Relaxed crystal structures

CuSbS2 (Pnma), relaxed in HSEsol:
{"group": "Pnma", "cell": {"a": 7.791, "b": 3.792, "c": 11.435}, "sites": [["Sb", "4c", 0.0764, 0.25, 0.1578], ["Cu", "4c", 0.3115, 0.25, 0.8999], ["S", "4c", 0.0415, 0.25, 0.7149], ["S", "4c", 0.3164, 0.25, 0.4635]]}

BiCuS2 (Pnma), relaxed in HSEsol:
{"group": "Pnma", "cell": {"a": 6.116, "b": 3.879, "c": 14.367}, "sites": [["Bi", "4c", 0.2339, 0.25, 0.0636], ["Cu", "4c", 0.2427, 0.25, 0.8294], ["S", "4c", 0.3702, 0.25, 0.6794], ["S", "4c", 0.1405, 0.25, 0.4038]]}

RbBiS2 (R-3m), relaxed in HSEsol:
{"group": "R-3m", "cell": {"a": 4.104, "c": 22.833}, "sites": [["Rb", "3a", 0, 0, 0], ["Bi", "3b", 0, 0, 0.5], ["S", "6c", 0, 0, 0.2341]]}
